Relaxed point defects in HgZnSeS (R3m)

Each is one defect in a periodic cell, named by the atoms that it adds and removes. Nearby atoms may have rearranged, and its site needn't be the most stable one. Unless it was free, the lattice is the bulk crystal's, which may come from another functional.

Se in place of one Hg atom (Hg11S12Se13Zn12, charge +2), loosely relaxed in r2SCAN:
48
Lattice="-8.1019 2.3388 -6.812 -2.0255 -8.1859 -6.812 -10.1274 1.1694 6.812" pbc="T T T"
S -10.092 -5.83 -10.954
Zn -10.128 -3.559 -10.393
Se -3.957 -7.078 -8.048
Se -6.163 -3.557 -7.956
Se -14.282 -3.449 -7.971
Se -8.12 0.107 -8.048
Se -10.076 -3.345 -7.948
Hg -12.17 -4.58 -6.921
Hg -8.278 -4.783 -6.754
Hg -16.135 -4.779 -6.693
Hg -4.132 -4.612 -6.727
Hg -6.07 -1.265 -6.729
Hg -14.125 -1.128 -6.715
Hg -10.263 -1.117 -6.6
S -12.149 -4.653 -4.341
S -16.187 -4.664 -4.205
S -8.131 -4.693 -4.248
S -4.052 -4.689 -4.224
S -18.209 -1.168 -4.207
S -14.138 -1.152 -4.217
S -6.089 -1.165 -4.228
S -10.098 -1.129 -4.149
S -12.11 2.344 -4.147
Zn -14.131 -5.856 -3.787
Zn -10.176 -5.876 -3.799
Zn -4.055 -2.341 -3.652
Zn -6.099 -5.832 -3.607
Zn -12.128 -2.35 -3.61
Zn -8.099 -2.36 -3.605
Zn -16.152 -2.312 -3.601
Zn -14.184 1.187 -3.619
Zn -6.114 1.194 -3.583
Zn -10.025 1.231 -3.504
Se -10.19 -5.893 -1.258
Se -8.116 -2.466 -1.159
Se -12.191 -2.404 -1.164
Se -4.023 -2.308 -1.187
Se -14.258 1.167 -1.171
Se -5.921 1.128 -1.138
Se -10.103 1.189 -1.079
Hg -8.042 -0.074 -0.116
Hg -12.186 -0.016 -0.064
Hg -10.189 -3.426 0.118
Hg -4.067 -0.114 0.213
S -12.156 -0.004 2.494
S -8.082 -0.009 2.469
Zn -10.111 -1.13 3.028
Se -10.096 1.184 6.364

Se in place of one Hg atom (Hg11S12Se13Zn12, charge +1, atomic moments summing to 0.7 μB), loosely relaxed in r2SCAN:
48
Lattice="-8.1019 2.3388 -6.812 -2.0255 -8.1859 -6.812 -10.1274 1.1694 6.812" pbc="T T T"
S -10.111 -5.839 -10.993
Zn -10.116 -3.595 -10.404
Se -4.103 -7.062 -8.042
Se -14.228 -3.472 -7.972
Se -6.113 -3.524 -7.967
Se -10.1 -3.347 -7.953
Se -8.176 -0.022 -8.043
Hg -12.143 -4.611 -6.868
Hg -8.234 -4.758 -6.84
Hg -16.153 -4.752 -6.709
Hg -4.124 -4.674 -6.727
Hg -6.117 -1.223 -6.726
Hg -14.161 -1.149 -6.732
Hg -10.273 -1.118 -6.571
S -12.147 -4.669 -4.298
S -8.082 -4.667 -4.316
S -16.207 -4.656 -4.228
S -4.036 -4.684 -4.224
S -18.211 -1.184 -4.231
S -14.142 -1.152 -4.225
S -6.076 -1.157 -4.226
S -10.104 -1.141 -4.125
S -12.121 2.342 -4.124
Zn -10.114 -5.843 -3.759
Zn -14.17 -5.841 -3.717
Zn -6.083 -5.816 -3.611
Zn -12.141 -2.361 -3.587
Zn -8.076 -2.361 -3.61
Zn -16.162 -2.317 -3.606
Zn -4.045 -2.338 -3.633
Zn -14.196 1.186 -3.591
Zn -6.146 1.217 -3.594
Zn -10.008 1.237 -3.501
Se -10.005 -5.788 -1.288
Se -8.109 -2.405 -1.16
Se -4.041 -2.319 -1.168
Se -12.196 -2.402 -1.147
Se -5.936 1.107 -1.143
Se -14.256 1.162 -1.149
Se -10.132 1.174 -1.073
Hg -8.056 -0.033 -0.062
Hg -12.209 -0.032 -0.022
Hg -10.177 -3.453 0.101
Hg -4.074 -0.122 0.242
S -12.153 -0.001 2.523
S -8.091 -0.002 2.511
Zn -10.115 -1.165 3.095
Se -10.077 1.196 6.055

Se in place of one Zn atom (Hg12S12Se13Zn11, charge +2), loosely relaxed in r2SCAN:
48
Lattice="-8.1019 2.3388 -6.812 -2.0255 -8.1859 -6.812 -10.1274 1.1694 6.812" pbc="T T T"
S -10.118 -5.846 -11.053
Zn -10.099 -3.522 -10.412
Se -4.026 -6.948 -7.997
Se -10.148 -3.512 -7.973
Se -6.102 -3.525 -8.013
Se -14.269 -3.345 -7.986
Se -8.026 -0.023 -7.988
Hg -12.273 -4.673 -6.949
Hg -8.169 -4.713 -6.784
Hg -10.076 -1.199 -6.77
Hg -15.973 -4.814 -6.736
Hg -4.191 -4.656 -6.68
Hg -6.122 -1.309 -6.674
Hg -13.961 -1.043 -6.658
Hg -8.383 2.172 -6.7
S -12.373 -4.59 -4.355
S -16.23 -4.633 -4.264
S -7.821 -4.517 -4.339
S -18.207 -1.218 -4.267
S -3.973 -4.656 -4.213
S -10.069 -1.158 -4.247
S -14.107 -1.126 -4.194
S -6.019 -1.121 -4.21
S -12.11 2.38 -4.245
Se -10.282 -5.958 -3.619
Zn -14.274 -5.889 -3.618
Zn -5.988 -5.818 -3.624
Zn -16.141 -2.301 -3.629
Zn -12.076 -2.273 -3.592
Zn -8.035 -2.282 -3.616
Zn -4.017 -2.325 -3.6
Zn -14.078 1.203 -3.587
Zn -10.129 1.162 -3.58
Zn -6.069 1.195 -3.603
Se -10.204 -5.909 -1.409
Se -8.008 -2.493 -1.167
Se -12.196 -2.441 -1.172
Se -3.939 -2.275 -1.162
Se -14.283 1.169 -1.169
Se -6.08 1.154 -1.162
Se -10.201 1.13 -1.149
Hg -8.157 -0.096 -0.146
Hg -12.278 -0.083 -0.025
Hg -4.044 0.058 0.045
Hg -10.122 -3.256 0.073
S -8.139 -0.234 2.465
S -12.155 -0.004 2.521
Zn -10.221 -1.239 3.209

Hg in place of one S atom (Hg13S11Se12Zn12, charge +2), loosely relaxed in r2SCAN:
48
Lattice="-8.1019 2.3388 -6.812 -2.0255 -8.1859 -6.812 -10.1274 1.1694 6.812" pbc="T T T"
Hg -10.164 -5.888 -11.227
Zn -10.073 -2.887 -10.217
Se -4.257 -6.809 -7.966
Se -10.131 -3.728 -8.005
Se -14.269 -3.408 -7.956
Se -5.969 -3.442 -7.977
Se -8.027 -0.281 -7.966
Hg -16.309 -4.706 -6.843
Hg -12.377 -4.653 -6.786
Hg -7.904 -4.563 -6.752
Hg -10.193 -1.411 -6.813
Hg -14.012 -1.066 -6.748
S -12.132 -4.699 -4.282
S -8.085 -4.666 -4.264
S -16.126 -4.647 -4.309
S -10.17 -1.274 -4.284
S -14.174 -1.169 -4.252
S -18.169 -1.113 -4.31
S -12.263 2.357 -4.278
S -4.06 -4.605 -4.203
S -6.021 -1.211 -4.202
Zn -14.127 -5.804 -3.602
Zn -10.096 -5.828 -3.628
Zn -6.1 -5.834 -3.551
Zn -12.213 -2.416 -3.603
Zn -8.108 -2.358 -3.554
Zn -16.185 -2.323 -3.592
Zn -4.004 -2.312 -3.559
Zn -14.273 1.154 -3.606
Zn -10.692 0.84 -3.493
Zn -5.51 0.909 -3.409
Se -10.232 -5.915 -1.182
Se -12.091 -2.217 -1.174
Se -14.044 1.162 -1.175
Se -10.029 1.224 -1.24
Se -6.257 1.274 -1.193
Se -8.067 -2.47 -1.147
Se -3.911 -2.247 -1.128
Hg -10.21 -3.596 -0.025
Hg -8.18 -0.205 0.015
Hg -4.286 0.078 0.012
Hg -14.018 -3.347 0.118
Hg -15.986 0.071 0.122
Hg -11.981 0.099 0.123
S -8.103 0.034 2.527
S -12.101 0.027 2.615
Zn -10.056 -1.14 3.211
Hg -10.462 0.968 6.102

Hg in place of one S atom (Hg13S11Se12Zn12, charge -2), loosely relaxed in r2SCAN:
48
Lattice="-8.1019 2.3388 -6.812 -2.0255 -8.1859 -6.812 -10.1274 1.1694 6.812" pbc="T T T"
Zn -10.139 -3.352 -10.733
Hg -10.488 -6.094 -10.074
Se -10.118 -3.425 -8.131
Se -14.174 -3.488 -8.014
Se -6.089 -3.511 -7.981
Se -3.607 -7.26 -7.83
Se -8.096 0.51 -7.832
Hg -4.167 -4.926 -6.961
Hg -6.34 -1.132 -6.957
Hg -12.106 -4.684 -6.908
Hg -8.192 -4.737 -6.885
Hg -9.959 -1.054 -6.928
Hg -16.221 -4.676 -6.829
Hg -14.219 -1.167 -6.754
Hg -19.285 -4.093 -5.532
S -4.132 -4.624 -4.356
S -6.082 -1.266 -4.356
S -12.094 -4.698 -4.318
S -8.069 -4.661 -4.347
S -10.21 -1.248 -4.283
S -12.266 2.309 -4.27
S -15.96 -4.665 -4.243
S -14.157 -1.162 -4.237
S -18.095 -0.963 -4.242
Zn -5.935 1.085 -3.933
Zn -10.055 -5.806 -3.685
Zn -6.059 -5.854 -3.643
Zn -12.158 -2.416 -3.606
Zn -4.168 -2.4 -3.565
Zn -16.174 -2.322 -3.613
Zn -8.112 -2.324 -3.643
Zn -14.258 1.197 -3.609
Zn -14.064 -5.845 -3.436
Zn -10.659 0.862 -3.297
Se -10.148 -5.881 -1.265
Se -5.979 1.128 -1.311
Se -12.203 -2.374 -1.153
Se -8.112 -2.338 -1.202
Se -14.218 1.132 -1.155
Se -4.095 -2.356 -1.128
Se -10.442 0.995 -0.829
Hg -8.085 0.06 -0.113
Hg -3.853 0.089 -0.085
Hg -10.143 -3.561 -0.012
Hg -12.515 -0.226 0.318
S -8.089 0.063 2.489
S -12.211 -0.034 2.746
Zn -10.065 -1.07 3.376

Hg in place of one S atom (Hg13S11Se12Zn12, charge -4), loosely relaxed in r2SCAN:
48
Lattice="-8.1019 2.3388 -6.812 -2.0255 -8.1859 -6.812 -10.1274 1.1694 6.812" pbc="T T T"
Zn -10.233 -3.34 -10.598
Hg -10.052 -6.15 -10.315
Se -4.026 -7.14 -8.133
Se -10.155 -3.46 -8.116
Se -6.216 -3.365 -8.027
Se -14.312 -3.272 -7.999
Hg -8.237 -5.03 -7.252
Hg -12.323 -4.617 -7.052
Hg -4.399 -4.905 -6.957
Hg -16.287 -4.656 -6.877
Hg -9.989 -1.153 -6.895
Hg -6.371 -1.005 -6.801
Hg -9.964 1.771 -5.866
S -8.187 -4.676 -4.49
S -12.233 -4.715 -4.449
S -4.251 -4.702 -4.348
S -16.197 -4.644 -4.315
S -6.137 -1.292 -4.282
S -14.264 -1.146 -4.258
S -18.218 -0.975 -4.289
S -10.326 -1.346 -4.192
S -12.509 2.337 -4.123
Zn -10.158 -5.825 -3.832
Zn -14.212 -5.844 -3.704
Zn -8.219 -2.432 -3.682
Zn -6.297 -5.897 -3.637
Zn -12.291 -2.461 -3.621
Zn -4.185 -2.465 -3.601
Zn -16.28 -2.287 -3.647
Zn -10.669 0.969 -3.502
Zn -14.432 1.248 -3.539
Zn -5.772 0.893 -3.292
Se -10.155 -5.889 -1.408
Se -8.051 -2.274 -1.253
Se -12.293 -2.52 -1.175
Se -3.959 -2.116 -1.209
Se -18.23 1.636 -1.185
Se -14.234 1.106 -1.091
Se -10.166 1.081 -1.095
Se -5.35 0.767 -0.857
Hg -7.786 0.196 -0.223
Hg -10.012 -3.498 -0.116
Hg -5.867 -3.211 0.05
Hg -12.214 -0.212 0.004
Hg -11.716 -5.831 0.821
S -8.23 0.036 2.391
S -12.259 -0.024 2.51
Zn -10.188 -1.061 3.244

Hg in place of one S atom (Hg13S11Se12Zn12, charge -1, atomic moments summing to 0.5 μB), loosely relaxed in r2SCAN:
48
Lattice="-8.1019 2.3388 -6.812 -2.0255 -8.1859 -6.812 -10.1274 1.1694 6.812" pbc="T T T"
Hg -9.195 -5.228 -12.317
Zn -10.073 -3.219 -10.609
Hg -10.449 -6.131 -9.97
Se -10.121 -3.46 -8.105
Se -14.181 -3.496 -8.022
Se -6.091 -3.513 -7.988
Se -3.612 -7.256 -7.836
Se -8.101 0.509 -7.82
Hg -4.15 -4.913 -6.98
Hg -6.328 -1.127 -6.982
Hg -9.987 -1.028 -6.962
Hg -16.243 -4.682 -6.876
Hg -12.156 -4.707 -6.885
Hg -8.16 -4.72 -6.858
Hg -14.251 -1.191 -6.747
S -4.094 -4.646 -4.359
S -6.082 -1.215 -4.363
S -15.981 -4.664 -4.272
S -12.099 -4.704 -4.317
S -8.057 -4.655 -4.336
S -10.21 -1.249 -4.324
S -18.103 -0.96 -4.268
S -12.257 2.309 -4.299
S -14.171 -1.17 -4.247
Zn -5.792 1.072 -3.777
Zn -10.052 -5.811 -3.682
Zn -8.116 -2.312 -3.656
Zn -6.053 -5.862 -3.645
Zn -12.166 -2.417 -3.628
Zn -4.161 -2.391 -3.585
Zn -16.187 -2.32 -3.617
Zn -14.257 1.19 -3.63
Zn -14.065 -5.852 -3.445
Zn -10.66 0.853 -3.336
Se -10.181 -5.893 -1.263
Se -5.986 1.123 -1.26
Se -12.205 -2.354 -1.176
Se -4.131 -2.38 -1.15
Se -8.109 -2.337 -1.22
Se -14.21 1.125 -1.177
Se -10.462 0.987 -0.866
Hg -10.149 -3.556 -0.065
Hg -8.136 0.029 -0.091
Hg -3.82 0.034 -0.095
Hg -12.515 -0.218 0.322
S -8.094 0.058 2.49
S -12.21 -0.032 2.747
Zn -10.07 -1.056 3.383

Hg in place of one Se atom (Hg13S12Se11Zn12, charge +2), loosely relaxed in r2SCAN:
48
Lattice="-8.1019 2.3388 -6.812 -2.0255 -8.1859 -6.812 -10.1274 1.1694 6.812" pbc="T T T"
S -10.083 -5.856 -10.965
Zn -10.152 -3.501 -10.37
Se -3.924 -6.958 -8
Se -6.187 -3.588 -7.992
Se -14.421 -3.353 -7.999
Se -10.222 -3.401 -7.944
Hg -8.329 -4.844 -6.971
Hg -12.373 -4.591 -6.995
Hg -15.97 -4.965 -6.663
Hg -4.2 -4.639 -6.715
Hg -6.131 -1.341 -6.705
Hg -9.934 -1.072 -6.739
Hg -13.896 -1.056 -6.618
Hg -8.287 2.271 -6.592
S -12.16 -4.707 -4.372
S -8.136 -4.736 -4.383
Zn -10.155 -5.905 -4.169
S -16.189 -4.71 -4.211
S -4.086 -4.718 -4.227
S -18.227 -1.189 -4.197
S -14.143 -1.192 -4.176
S -10.101 -1.176 -4.228
S -6.1 -1.237 -4.219
S -12.129 2.31 -4.238
Zn -14.127 -5.922 -3.64
Zn -6.13 -5.895 -3.643
Zn -16.173 -2.357 -3.612
Zn -12.093 -2.397 -3.63
Zn -8.146 -2.424 -3.634
Zn -4.081 -2.395 -3.613
Zn -6.042 1.096 -3.575
Zn -14.169 1.191 -3.627
Zn -10.13 1.143 -3.534
Hg -10.102 -5.869 -1.393
Se -8.042 -2.661 -1.177
Se -12.205 -2.426 -1.179
Se -3.927 -2.326 -1.167
Se -14.253 1.075 -1.182
Se -18.067 1.279 -1.175
Se -6.025 0.987 -1.147
Se -10.095 1.17 -1.11
Hg -8.137 -0.269 -0.175
Hg -12.143 -0.043 -0.002
Hg -3.9 0.021 0.058
Hg -10.189 -3.231 0.164
S -8.099 -0.05 2.444
S -12.168 -0.048 2.536
Zn -10.136 -1.146 3.188

Hg in place of one Se atom (Hg13S12Se11Zn12, charge -2), loosely relaxed in r2SCAN:
48
Lattice="-8.1019 2.3388 -6.812 -2.0255 -8.1859 -6.812 -10.1274 1.1694 6.812" pbc="T T T"
S -10.113 -5.877 -10.707
Zn -10.113 -3.44 -10.312
Se -14.592 -3.71 -8.07
Se -6.122 -3.445 -7.878
Se -10.272 -3.271 -7.88
Se -3.676 -7.194 -7.829
Hg -8.307 -4.781 -7.186
Hg -12.414 -4.568 -6.97
Hg -14.197 -1.421 -6.898
Hg -9.908 -0.841 -6.841
Hg -19.61 -3.959 -6.265
Hg -16.903 -4.956 -6.113
S -8.03 -4.65 -4.58
S -12.146 -4.685 -4.39
S -14.181 -1.216 -4.353
S -4.047 -4.7 -4.318
S -10.117 -1.152 -4.303
S -6.077 -1.181 -4.297
S -12.129 2.311 -4.29
Zn -10.076 -5.836 -4.085
S -18.199 -1.148 -4.124
Zn -6.094 -5.822 -3.67
S -16.056 -4.73 -3.704
Zn -8.103 -2.404 -3.737
Zn -12.16 -2.348 -3.663
Zn -14.198 1.117 -3.695
Zn -4.085 -2.392 -3.623
Zn -14.029 -5.918 -3.471
Zn -16.188 -2.294 -3.5
Zn -10.175 1.137 -3.533
Zn -6.044 1.067 -3.397
Hg -9.644 -6.393 -1.738
Se -8.261 -2.716 -1.296
Se -14.108 1.192 -1.263
Se -4.116 -2.394 -1.173
Se -12.191 -2.26 -1.241
Se -10.13 1.163 -1.102
Se -18.124 1.659 -1.109
Se -6.071 0.917 -0.983
Hg -14.233 -3.614 -0.153
Hg -8.269 -0.417 -0.196
Hg -10.406 -3.931 -0.141
Hg -16.247 0.14 -0.12
Hg -3.812 -0.003 -0.008
Hg -12.234 0.01 0.096
S -8.113 -0.131 2.318
S -12.14 -0.043 2.612
Zn -10.063 -1.208 3.291

Hg in place of one Se atom (Hg13S12Se11Zn12, charge -4), loosely relaxed in r2SCAN:
48
Lattice="-8.1019 2.3388 -6.812 -2.0255 -8.1859 -6.812 -10.1274 1.1694 6.812" pbc="T T T"
S -10.205 -5.874 -10.554
Zn -10.22 -3.487 -10.325
Se -14.389 -3.544 -8.27
Se -6.14 -3.47 -7.938
Se -10.342 -3.337 -7.866
Hg -8.361 -4.825 -7.192
Hg -12.487 -4.659 -6.905
Hg -10 -0.923 -6.85
Hg -18.846 -4.834 -5.977
Hg -16.202 -3.293 -5.971
S -8.075 -4.679 -4.595
S -4.032 -4.699 -4.46
S -6.081 -1.254 -4.359
S -12.136 2.321 -4.36
S -12.176 -4.695 -4.335
S -14.105 -1.082 -4.262
S -10.123 -1.141 -4.309
S -18.36 -1.173 -4.1
Zn -10.111 -5.868 -3.995
Zn -6.029 -5.824 -3.847
Zn -8.081 -2.402 -3.753
Zn -4.091 -2.452 -3.664
S -16.101 -4.994 -3.627
Zn -16.257 -2.295 -3.571
Zn -12.15 -2.312 -3.616
Zn -14.168 1.188 -3.608
Zn -10.21 1.166 -3.506
Zn -6.004 0.966 -3.42
Zn -14.09 -6.036 -3.331
Hg -9.62 -6.505 -1.651
Se -8.37 -2.654 -1.365
Se -12.121 -2.26 -1.191
Se -4.136 -2.346 -1.213
Se -18.21 1.509 -1.173
Se -14.228 1.585 -1.207
Se -10.293 1.095 -1.064
Se -6.083 0.863 -0.955
Se -13.533 -6.14 -0.923
Hg -14.229 -3.712 -0.428
Hg -8.336 -0.387 -0.177
Hg -16.172 0.132 -0.223
Hg -10.657 -4.286 -0.118
Hg -6.197 -3.513 -0.097
Hg -3.698 0.103 -0.125
Hg -12.559 0.016 0.047
S -8.175 -0.147 2.34
S -12.181 -0.089 2.595
Zn -10.179 -1.257 3.229

Hg in place of one Se atom (Hg13S12Se11Zn12, charge -1, atomic moments summing to 0.6 μB), relaxed in r2SCAN:
48
Lattice="-8.1019 2.3388 -6.812 -2.0255 -8.1859 -6.812 -10.1274 1.1694 6.812" pbc="T T T"
S -10.126 -5.869 -10.755
Zn -10.147 -3.469 -10.3
Se -14.562 -3.581 -8.025
Se -6.127 -3.521 -7.897
Se -10.295 -3.263 -7.874
Hg -8.368 -4.828 -7.249
Hg -12.429 -4.582 -6.969
Hg -4.113 -4.791 -6.898
Hg -6.207 -1.146 -6.881
Hg -14.138 -1.263 -6.807
Hg -9.903 -0.853 -6.781
Hg -19.463 -4.164 -6.364
Hg -16.576 -4.953 -6.321
S -8.052 -4.648 -4.621
S -12.183 -4.676 -4.396
S -4.07 -4.7 -4.292
S -14.172 -1.175 -4.27
S -10.125 -1.151 -4.262
S -6.107 -1.199 -4.276
S -12.156 2.339 -4.257
Zn -10.114 -5.845 -4.212
S -18.229 -1.129 -4.077
S -16.13 -4.713 -3.862
Zn -6.143 -5.805 -3.678
Zn -8.126 -2.435 -3.714
Zn -14.23 1.196 -3.675
Zn -12.146 -2.364 -3.628
Zn -4.103 -2.389 -3.625
Zn -14.078 -5.906 -3.48
Zn -16.191 -2.269 -3.506
Zn -10.174 1.151 -3.527
Zn -6.09 1.07 -3.421
Hg -9.617 -6.184 -1.832
Se -8.266 -2.766 -1.257
Se -12.132 -2.379 -1.187
Se -4.066 -2.359 -1.165
Se -14.174 1.146 -1.202
Se -10.153 1.167 -1.098
Se -18.111 1.635 -1.096
Se -13.763 -5.999 -1.042
Se -6.038 0.882 -1.01
Hg -8.269 -0.425 -0.248
Hg -3.751 0.028 0.026
Hg -10.358 -3.954 0.09
Hg -12.201 -0.075 0.065
S -8.143 -0.107 2.299
S -12.173 -0.028 2.596
Zn -10.107 -1.152 3.264

Hg in place of one Se atom (Hg13S12Se11Zn12, charge -3, atomic moments summing to 0.6 μB), loosely relaxed in r2SCAN:
48
Lattice="-8.1019 2.3388 -6.812 -2.0255 -8.1859 -6.812 -10.1274 1.1694 6.812" pbc="T T T"
S -10.116 -5.941 -10.732
Zn -10.162 -3.506 -10.336
Se -14.327 -3.613 -8.268
Se -6.142 -3.463 -7.931
Se -10.314 -3.365 -7.901
Se -3.697 -7.258 -7.843
Hg -8.326 -4.831 -7.174
Hg -12.426 -4.687 -6.87
Hg -9.946 -0.947 -6.87
Hg -14.203 -1.335 -6.847
Hg -19.528 -4.174 -6.373
Hg -16.261 -3.413 -5.936
S -8.054 -4.708 -4.588
S -4 -4.715 -4.446
S -12.194 -4.736 -4.313
S -6.1 -1.28 -4.335
S -10.117 -1.197 -4.321
S -12.126 2.28 -4.322
S -14.11 -1.119 -4.223
S -18.319 -1.106 -4.068
Zn -10.12 -5.881 -3.98
Zn -6 -5.845 -3.846
Zn -8.104 -2.453 -3.766
S -16.213 -4.984 -3.692
Zn -4.093 -2.448 -3.66
Zn -12.138 -2.366 -3.631
Zn -16.239 -2.262 -3.551
Zn -10.153 1.111 -3.564
Zn -14.193 -6.034 -3.458
Zn -14.166 1.164 -3.537
Zn -6.079 0.935 -3.423
Hg -9.404 -6.428 -1.667
Se -8.267 -2.713 -1.335
Se -4.109 -2.418 -1.206
Se -12.112 -2.314 -1.197
Se -10.214 1.095 -1.126
Se -18.143 1.583 -1.073
Se -14.209 1.57 -1.124
Se -6.174 0.86 -0.979
Hg -14.224 -3.653 -0.32
Hg -16.149 0.122 -0.16
Hg -8.361 -0.451 -0.12
Hg -3.879 -0.01 -0.059
Hg -10.399 -4.004 -0.026
Hg -12.444 0.021 0.03
S -8.15 -0.141 2.382
S -12.175 -0.101 2.589
Zn -10.141 -1.176 3.306

Zn in place of one S atom (Hg12S11Se12Zn13, charge +2), loosely relaxed in r2SCAN:
48
Lattice="-8.1019 2.3388 -6.812 -2.0255 -8.1859 -6.812 -10.1274 1.1694 6.812" pbc="T T T"
Hg -10.124 -5.824 -12.059
Zn -10.104 -2.768 -10.404
Zn -10.146 -5.847 -9.332
Se -10.14 -3.631 -8.147
Se -14.215 -3.549 -8.076
Se -6.053 -3.497 -8.004
Se -3.682 -7.251 -7.855
Se -8.126 0.439 -7.859
Hg -10.095 -0.99 -7.108
Hg -16.352 -4.62 -6.889
Hg -14.345 -1.262 -6.797
Hg -12.355 -4.658 -6.723
Hg -7.993 -4.617 -6.72
S -4.059 -4.619 -4.47
S -10.175 -1.284 -4.501
S -6.035 -1.209 -4.475
S -16.004 -4.687 -4.306
S -12.074 -4.707 -4.265
S -14.193 -1.181 -4.308
S -18.131 -1.005 -4.31
S -8.076 -4.669 -4.241
Zn -6.001 -5.845 -3.702
Zn -12.172 -2.373 -3.703
Zn -4.104 -2.368 -3.73
Zn -8.069 -2.279 -3.714
Zn -10.76 0.802 -3.708
Zn -14.22 1.168 -3.708
Zn -16.204 -2.348 -3.617
Zn -5.417 0.809 -3.59
Zn -14.038 -5.863 -3.501
Zn -10.059 -5.816 -3.461
Se -10.03 1.231 -1.445
Se -8.157 -2.354 -1.274
Se -4.22 -2.426 -1.289
Se -12.054 -2.244 -1.258
Se -14.058 1.211 -1.262
Se -6.197 1.222 -1.342
Se -10.431 -6.027 -1.027
Hg -14.109 -3.646 -0.351
Hg -16.3 0.127 -0.354
Hg -3.884 -0.047 -0.283
Hg -10.153 -3.667 -0.086
Hg -8.196 -0.179 0.072
Hg -12.348 -0.1 0.143
S -4.174 0.017 2.317
S -8.088 0.078 2.539
S -12.125 0.009 2.587
Zn -10.063 -1.055 3.314

Zn in place of one S atom (Hg12S11Se12Zn13, charge +4), relaxed in r2SCAN:
48
Lattice="-8.1019 2.3388 -6.812 -2.0255 -8.1859 -6.812 -10.1274 1.1694 6.812" pbc="T T T"
Zn -10.054 -2.771 -10.25
Zn -10.16 -5.886 -8.369
Se -14.306 -3.447 -8.06
Se -4.265 -6.79 -8.011
Se -10.142 -3.551 -8.004
Se -8.028 -0.316 -8.015
Hg -16.355 -4.693 -6.835
Hg -7.816 -4.561 -6.79
Hg -12.517 -4.568 -6.712
Hg -14.263 -1.202 -6.708
Hg -10.219 -0.975 -6.737
S -16.102 -4.633 -4.351
S -18.144 -1.109 -4.355
S -12.097 -4.699 -4.28
S -8.037 -4.648 -4.323
S -4.023 -4.587 -4.287
S -10.161 -1.272 -4.287
S -14.173 -1.171 -4.253
S -5.991 -1.19 -4.285
S -12.249 2.354 -4.275
Zn -10.02 -5.788 -3.684
Zn -6.038 -5.794 -3.653
Zn -12.21 -2.411 -3.669
Zn -8.042 -2.338 -3.662
Zn -14.264 1.147 -3.675
Zn -14.121 -5.769 -3.649
Zn -16.186 -2.329 -3.626
Zn -4.006 -2.311 -3.622
Zn -10.808 0.766 -3.43
Zn -5.396 0.867 -3.438
Se -10.211 -5.913 -1.259
Se -8.136 -2.5 -1.257
Se -4.129 -2.373 -1.189
Se -16.075 -2.255 -1.219
Se -12.026 -2.212 -1.233
Se -6.116 1.133 -1.184
Se -14.017 1.212 -1.235
Se -10.14 1.155 -1.17
Hg -10.245 -3.668 -0.021
Hg -13.985 -3.314 0.037
Hg -15.955 0.088 0.044
Hg -8.213 -0.408 0.113
Hg -3.874 -0.174 0.093
Hg -12.358 -0.109 0.252
S -8.09 0.051 2.533
S -12.087 0.038 2.667
Zn -10.033 -1.165 3.161
Hg -10.439 0.978 5.868

Zn in place of one S atom (Hg12S11Se12Zn13, charge -2), relaxed in r2SCAN:
48
Lattice="-8.1019 2.3388 -6.812 -2.0255 -8.1859 -6.812 -10.1274 1.1694 6.812" pbc="T T T"
Hg -9.324 -5.365 -12.243
Zn -10.194 -3.373 -10.755
Zn -10.282 -5.983 -9.947
Se -10.132 -3.549 -8.172
Se -14.169 -3.508 -8.006
Se -6.109 -3.53 -7.985
Se -3.664 -7.267 -7.827
Se -8.125 0.457 -7.835
Hg -4.14 -4.901 -6.976
Hg -9.995 -1.135 -6.977
Hg -6.313 -1.135 -6.981
Hg -16.235 -4.685 -6.839
Hg -12.132 -4.718 -6.841
Hg -8.17 -4.739 -6.804
Hg -14.255 -1.188 -6.756
S -4.154 -4.611 -4.359
S -6.078 -1.292 -4.366
S -15.986 -4.678 -4.254
S -12.094 -4.692 -4.28
S -8.092 -4.681 -4.289
S -10.176 -1.217 -4.316
S -12.219 2.319 -4.304
S -14.159 -1.169 -4.239
S -18.12 -0.996 -4.247
Zn -5.965 1.05 -3.972
Zn -6.058 -5.882 -3.642
Zn -10.081 -5.829 -3.598
Zn -12.123 -2.374 -3.621
Zn -4.155 -2.391 -3.569
Zn -16.192 -2.339 -3.624
Zn -8.129 -2.312 -3.65
Zn -14.192 1.194 -3.622
Zn -10.314 1.059 -3.47
Zn -14.085 -5.838 -3.433
Se -6.102 1.168 -1.366
Se -10.225 -5.924 -1.164
Se -12.198 -2.344 -1.165
Se -8.126 -2.332 -1.199
Se -14.196 1.118 -1.166
Se -4.115 -2.369 -1.13
Se -10.393 1.022 -0.938
Hg -3.946 0.097 -0.134
Hg -10.158 -3.569 -0.012
Hg -8.129 0.042 -0.042
Hg -12.403 -0.159 0.304
S -8.075 0.05 2.527
S -12.197 -0.031 2.75
Zn -10.064 -1.103 3.371
